Relaxed point defects in Ge2TeI2 (R-3m)

Each is one defect in a periodic cell, named by the atoms that it adds and removes. Nearby atoms may have rearranged, and its site needn't be the most stable one. Unless it was free, the lattice is the bulk crystal's, which may come from another functional.

One interstitial H atom (Ge20HI20Te10, charge +1), relaxed in r2SCAN+rVV10:
51
Lattice="10.5284 -3.6472 0 -4.2114 2.4314 -10.3281 0 14.5886 0" pbc="T T T"
Te 6.29 -1.201 -10.32
Te -2.128 6.088 -10.327
Te 6.294 6.078 -10.305
Te -0.014 9.734 -10.305
Te 4.195 9.734 -10.292
Te -2.122 13.384 -10.306
Te 2.092 13.375 -10.326
Ge 2.109 1.225 -8.646
Ge 6.277 1.266 -8.629
Ge -0.026 4.85 -8.614
Ge 4.186 4.825 -8.601
Ge 6.254 8.367 -8.637
Ge -2.115 8.504 -8.601
Ge 2.066 8.597 -8.552
Ge -0.038 12.159 -8.609
Ge 4.14 12.221 -8.636
Ge -2.016 15.855 -8.583
I 4.144 0.031 -6.853
I -2.121 3.676 -6.856
I 2.067 3.659 -6.852
I 6.277 3.655 -6.842
I -0.029 7.293 -6.844
I 4.191 7.278 -6.849
I -2.13 10.935 -6.844
I 2.062 10.943 -6.822
I -0.04 14.615 -6.835
I 6.275 10.966 -6.727
H 6.293 12.229 -5.09
I 6.325 -1.241 -3.675
I 0.007 2.452 -3.475
I 4.207 2.456 -3.461
I 8.41 2.465 -3.452
I 2.098 6.094 -3.466
I 6.319 6.088 -3.467
I 0.006 9.732 -3.454
I 4.197 9.71 -3.452
I 8.444 9.708 -3.464
I 2.094 13.362 -3.47
Ge 0.01 4.814 -1.752
Ge 8.492 -2.506 -1.664
Ge 2.117 1.229 -1.699
Ge 4.184 4.892 -1.708
Ge 8.418 4.905 -1.704
Ge 2.085 8.538 -1.684
Ge 6.311 8.484 -1.684
Ge 4.088 12.101 -1.686
Ge -0.029 12.168 -1.679
Ge 6.326 1.394 -1.645
Te 4.19 0.005 -0.004
Te 8.402 0.005 -0.012
Te 6.304 3.656 -0.007

One interstitial H atom (Ge20HI20Te10, charge -1), loosely relaxed in r2SCAN+rVV10:
51
Lattice="10.5284 -3.6472 0 -4.2114 2.4314 -10.3281 0 14.5886 0" pbc="T T T"
Te -0.001 2.443 -10.267
Te -2.1 6.076 -10.251
Te 6.331 6.089 -10.254
Te 4.207 9.713 -10.254
Te 2.134 13.39 -10.323
Te 6.301 13.372 -10.315
Te 2.107 6.088 -10.249
Te 0.01 9.715 -10.235
Te -2.103 13.369 -10.25
Ge 4.217 4.702 -8.679
Ge -2.247 15.867 -8.66
Ge 2.081 1.167 -8.592
Ge 6.291 1.22 -8.633
Ge 4.197 12.175 -8.624
Ge 0.145 12.273 -8.649
Ge -0.013 4.858 -8.537
Ge 2.156 8.509 -8.512
Ge 6.297 8.475 -8.491
Ge -2.092 8.56 -8.511
I 4.169 0.019 -6.856
I 2.12 3.644 -6.848
I 6.286 3.61 -6.807
I -2.13 3.658 -6.806
I -0.011 7.294 -6.763
I 4.206 7.332 -6.77
I -2.159 10.885 -6.807
I 2.099 10.961 -6.789
I 6.292 10.976 -6.802
I 0.053 14.592 -6.806
H 8.419 -2.468 -4.631
I 5.997 -1.011 -3.537
I 0.305 2.613 -3.499
I 8.436 9.305 -3.546
I 8.451 2.429 -3.405
I 4.24 2.475 -3.394
I 6.298 6.018 -3.392
I 2.169 6.135 -3.404
I 0.056 9.664 -3.396
I 4.238 9.74 -3.406
I 2.054 13.358 -3.408
Ge 8.403 -2.472 -3.011
Ge 6.282 1.24 -1.606
Ge 2.123 1.254 -1.59
Ge 8.437 4.838 -1.622
Ge 0.017 4.887 -1.595
Ge 4.232 4.888 -1.61
Ge 2.143 8.498 -1.62
Ge 6.325 8.478 -1.595
Ge 0.047 12.122 -1.609
Ge 4.159 12.161 -1.629
Te 8.432 -0.022 -0.001

One interstitial H atom (Ge20HI20Te10, atomic moments summing to 0.7 μB), loosely relaxed in r2SCAN+rVV10:
51
Lattice="10.5284 -3.6472 0 -4.2114 2.4314 -10.3281 0 14.5886 0" pbc="T T T"
Te -0.004 2.444 -10.25
Te 4.216 2.406 -10.324
Te -4.188 9.743 -10.269
Te 4.207 9.719 -10.262
Te -2.098 13.37 -10.253
Te 2.138 13.39 -10.326
Te 6.297 13.378 -10.322
Te -2.104 6.076 -10.245
Te 2.104 6.088 -10.248
Te 0.011 9.725 -10.239
Ge 4.217 4.708 -8.668
Ge 0.138 12.27 -8.661
Ge -2.241 15.854 -8.658
Ge 2.087 1.154 -8.565
Ge 6.302 1.217 -8.612
Ge 4.199 12.164 -8.616
Ge -0.019 4.872 -8.525
Ge 2.131 8.524 -8.511
Ge 6.268 8.473 -8.483
Ge -2.117 8.573 -8.504
I 4.169 0.014 -6.824
I -2.123 3.645 -6.798
I 2.144 3.635 -6.834
I 6.296 3.6 -6.804
I -0.006 7.299 -6.76
I 4.199 7.337 -6.769
I -2.165 10.896 -6.79
I 2.088 10.969 -6.785
I 6.276 10.969 -6.788
I 0.045 14.596 -6.794
H 8.407 -2.467 -4.63
I 6.009 -0.999 -3.557
I 8.475 9.294 -3.575
I 0.314 2.58 -3.527
I 8.436 2.424 -3.411
I 4.24 2.476 -3.399
I 6.289 6.034 -3.402
I 2.15 6.128 -3.409
I 0.046 9.666 -3.398
I 4.238 9.765 -3.415
I 2.082 13.355 -3.417
Ge 8.409 -2.483 -3.01
Ge 2.146 1.247 -1.579
Ge 6.308 1.246 -1.606
Ge 8.431 4.841 -1.637
Ge 0.017 4.873 -1.604
Ge 4.246 4.882 -1.624
Ge 2.141 8.493 -1.636
Ge 6.312 8.484 -1.609
Ge 0.045 12.129 -1.621
Ge 4.161 12.171 -1.625
